Relaxed structures from a DFT study of the gas-phase oxidative addition PtCl2(CO) + SiH2Cl2 → Pt(SiH2Cl)Cl3(CO)

They can include metastable forms and fragments. Learned potentials proposed many of the starting structures.

A free molecule (1 C, 4 Cl, 2 H, 1 O, 1 Pt and 1 Si atoms, singlet), relaxed in ωB97X-D3(BJ):
10
pbc="F F F"
Pt -0.117 -1.094 -0.067
C -1.996 -0.822 -0.313
O -3.096 -0.633 -0.454
Cl -0.456 -1.23 2.193
Cl 2.151 -1.136 0.243
Cl 0.167 -1.029 -2.338
Si 0.939 1.048 0.178
H 1.43 1.308 1.533
H 1.769 1.421 -0.969
Cl -0.79 2.166 -0.005

The reactants' complex (1 C, 4 Cl, 2 H, 1 O, 1 Pt and 1 Si atoms, singlet), relaxed in ωB97X-D3(BJ):
10
pbc="F F F"
Pt 0.123 1.034 -0.963
C -0.659 1.699 -2.495
O -1.135 2.11 -3.435
Cl -1.484 -0.598 -0.717
Cl 1.766 2.612 -1.108
Cl 1.19 0.223 1.017
Si 0.073 -1.472 1.649
H 0.189 -2.527 0.642
H -1.236 -1.037 2.135
Cl 1.174 -2.043 3.275
